Relaxed point defects in CaGaSiAl (Cmcm)

Each is one defect in a periodic cell, named by the atoms that it adds and removes. Nearby atoms may have rearranged, and its site needn't be the most stable one. Unless it was free, the lattice is the bulk crystal's, which may come from another functional.

One Ca vacancy (Al12Ca11Ga12Si12), relaxed in r2SCAN:
47
Lattice="8.6733 0 -4.1997 2.1683 -8.8099 -4.1997 -8.6733 0 -8.3994" pbc="T T T"
Si -0.027 -8.254 -13.661
Si 4.374 -8.258 -13.66
Al 2.158 -4.426 -13.652
Ga 0.014 -5.871 -13.648
Ca -2.177 -7.153 -11.551
Ca 2.17 -7.132 -11.552
Al -0.023 -4.375 -11.552
Ga 2.177 -2.92 -11.56
Al -4.359 -4.417 -11.547
Ga -2.212 -2.916 -11.544
Si -2.096 -0.521 -11.547
Si 4.352 -8.265 -9.45
Ga -4.371 -5.876 -9.456
Ga -0.009 -5.86 -9.453
Al 2.167 -4.403 -9.454
Ca -0.001 -1.632 -9.459
Si -0.009 -8.259 -9.448
Si 8.63 -8.261 -9.435
Ga 4.346 -5.864 -9.45
Al -2.187 -4.409 -9.445
Ca -4.342 -1.652 -9.445
Ca 4.347 -1.663 -9.449
Ca -2.165 -7.149 -7.351
Al -4.326 -4.391 -7.355
Ga -2.165 -2.917 -7.351
Si -2.152 -0.525 -7.366
Si 2.156 -0.536 -7.369
Ca 6.512 -7.155 -7.343
Ca 2.168 -7.134 -7.348
Al -0.005 -4.388 -7.343
Al 4.361 -4.39 -7.344
Ga 2.179 -2.937 -7.335
Ga 6.534 -2.932 -7.347
Si -6.583 -0.524 -7.344
Al -2.144 -4.411 -5.259
Si 4.355 -8.26 -5.231
Ga 0.031 -5.878 -5.243
Ga 4.317 -5.876 -5.245
Al 2.172 -4.429 -5.235
Al 6.504 -4.419 -5.241
Ca 4.333 -1.662 -5.248
Ca 0.005 -1.64 -5.25
Ca 8.667 -1.629 -5.234
Al 0.019 -4.413 -3.148
Ga 2.168 -2.928 -3.142
Si -2.145 -0.533 -3.135
Si 2.154 -0.537 -3.131

One Ga vacancy (Al12Ca12Ga11Si12), relaxed in r2SCAN:
47
Lattice="8.6733 0 -4.1997 2.1683 -8.8099 -4.1997 -8.6733 0 -8.3994" pbc="T T T"
Si -0.012 -8.293 -13.671
Si 4.318 -8.277 -13.658
Ga 0.03 -5.896 -13.656
Ca -2.161 -7.172 -11.577
Ca 2.171 -7.163 -11.562
Ca -6.496 -7.114 -11.576
Al -4.301 -4.421 -11.588
Al 0.031 -4.423 -11.56
Ga -2.117 -2.954 -11.571
Ga 2.181 -2.959 -11.552
Si -2.139 -0.557 -11.583
Si -0.02 -8.283 -9.456
Si 4.34 -8.283 -9.465
Si 8.68 -8.268 -9.471
Ga -4.33 -5.881 -9.475
Ga 0.004 -5.883 -9.455
Ga 4.281 -5.883 -9.468
Al 6.477 -4.46 -9.453
Al -6.487 -4.398 -9.52
Al -2.157 -4.43 -9.46
Ca -4.335 -1.696 -9.487
Ca 0.009 -1.672 -9.456
Ca 4.324 -1.68 -9.453
Al 2.15 -4.378 -9.38
Ca -2.184 -7.183 -7.357
Ca 6.505 -7.192 -7.374
Ca 2.171 -7.143 -7.36
Al -4.338 -4.417 -7.367
Al 8.658 -4.447 -7.386
Ga 6.494 -2.965 -7.361
Si -2.167 -0.559 -7.365
Si 2.17 -0.601 -7.373
Si -6.492 -0.546 -7.382
Al 0.025 -4.418 -7.33
Al 4.303 -4.422 -7.339
Ga -2.164 -2.96 -7.348
Ga 2.164 -3.022 -7.053
Si 4.365 -8.257 -5.281
Ga 0.042 -5.874 -5.271
Ga 4.249 -5.858 -5.27
Al 6.513 -4.461 -5.267
Ca -0.043 -1.665 -5.273
Ca 4.382 -1.681 -5.273
Ca 8.698 -1.679 -5.284
Al 2.172 -3.048 -3.447
Si -2.165 -0.562 -3.157
Si 2.167 -0.607 -3.164

One Al vacancy (Al11Ca12Ga12Si12), relaxed in r2SCAN:
47
Lattice="8.6733 0 -4.1997 2.1683 -8.8099 -4.1997 -8.6733 0 -8.3994" pbc="T T T"
Si -0.007 -8.266 -13.652
Ga -0.003 -5.866 -13.664
Si 4.319 -8.286 -13.636
Ca -2.173 -7.158 -11.552
Ca -6.491 -7.15 -11.557
Al -4.315 -4.436 -11.599
Al -0.005 -4.397 -11.551
Ga -2.166 -2.939 -11.557
Si -2.165 -0.538 -11.559
Ca 2.168 -7.144 -11.54
Al 4.321 -4.442 -11.498
Ga 2.17 -2.959 -11.526
Si 8.678 -8.26 -9.459
Si 4.341 -8.236 -9.474
Ga -4.337 -5.873 -9.452
Al -2.181 -4.411 -9.452
Si -0.019 -8.27 -9.434
Ga -0.012 -5.872 -9.444
Al -6.495 -4.411 -9.447
Al 2.193 -4.431 -9.416
Al 6.472 -4.404 -9.416
Ca -4.34 -1.662 -9.449
Ca -0.013 -1.661 -9.439
Ca 4.333 -1.703 -9.436
Ga 4.34 -5.822 -9.245
Ca 2.165 -7.122 -7.353
Ca 6.512 -7.135 -7.352
Ga 2.24 -2.977 -7.351
Si -6.483 -0.561 -7.351
Ca -2.181 -7.157 -7.343
Al -0.015 -4.37 -7.345
Ga 6.469 -2.953 -7.347
Ga -2.209 -2.944 -7.345
Si 2.152 -0.582 -7.344
Si -2.155 -0.541 -7.346
Ga 4.337 -5.814 -5.458
Ga -0.007 -5.858 -5.251
Al 2.199 -4.405 -5.269
Al 6.476 -4.407 -5.281
Ca 4.338 -1.685 -5.257
Ca 8.692 -1.644 -5.256
Si 4.338 -8.231 -5.234
Ca 0.005 -1.641 -5.247
Al 0.029 -4.366 -3.159
Si 2.165 -0.531 -3.154
Ga 2.223 -2.934 -3.145
Si -2.158 -0.556 -3.145

One Si vacancy (Al12Ca12Ga12Si11), relaxed in r2SCAN:
47
Lattice="8.6733 0 -4.1997 2.1683 -8.8099 -4.1997 -8.6733 0 -8.3994" pbc="T T T"
Ga -0.024 -5.869 -13.651
Si 0.003 -8.258 -13.639
Si 4.346 -8.243 -13.642
Ca -6.515 -7.099 -11.558
Ca -2.176 -7.139 -11.558
Ga 2.155 -2.935 -11.555
Ca 2.173 -7.131 -11.548
Al -0.016 -4.393 -11.549
Al -4.441 -4.331 -11.543
Ga -2.207 -2.927 -11.541
Si -2.216 -0.53 -11.544
Si -0.025 -8.278 -9.452
Si 4.345 -8.315 -9.451
Si 8.669 -8.29 -9.459
Ga 4.353 -5.903 -9.499
Al -6.519 -4.388 -9.513
Al -2.167 -4.414 -9.45
Al 2.192 -4.428 -9.461
Ca -0.017 -1.656 -9.453
Ca 4.351 -1.68 -9.456
Ga 0.021 -5.881 -9.448
Ga -4.339 -5.848 -9.45
Ca -4.362 -1.669 -9.419
Al -4.34 -4.366 -7.355
Al 4.339 -4.442 -7.352
Ga 6.52 -2.967 -7.359
Ga -2.154 -2.932 -7.351
Si 2.167 -0.554 -7.376
Si -2.163 -0.535 -7.353
Ca -2.153 -7.169 -7.342
Ca 2.24 -7.184 -7.347
Ca 6.45 -7.178 -7.348
Al 0.01 -4.412 -7.345
Ga 2.181 -2.964 -7.343
Si -6.523 -0.528 -7.325
Si 4.337 -8.298 -5.25
Ga 0.011 -5.902 -5.255
Al -2.156 -4.429 -5.265
Ca 0.02 -1.678 -5.277
Ca 4.322 -1.688 -5.277
Ga 4.337 -5.89 -5.207
Al 2.173 -4.398 -5.18
Al 6.487 -4.404 -5.236
Ca 8.679 -1.668 -5.222
Al 0.079 -4.383 -3.158
Si -2.109 -0.563 -3.157
Ga 2.136 -2.705 -3.146
